Relaxed crystal structures

Hf4CN2 (C2/c), relaxed in r2SCAN:
{"group": "C2/c", "cell": {"a": 6.405, "b": 12.931, "c": 5.583, "beta": 124.9}, "sites": [["Hf", "8f", 0.2548, 0.1895, 0.2489], ["Hf", "8f", 0.2376, 0.434, 0.2332], ["N", "4e", 0, 0.3125, 0.25], ["C", "4e", 0, 0.5627, 0.25], ["N", "4e", 0, 0.81, 0.25]]}
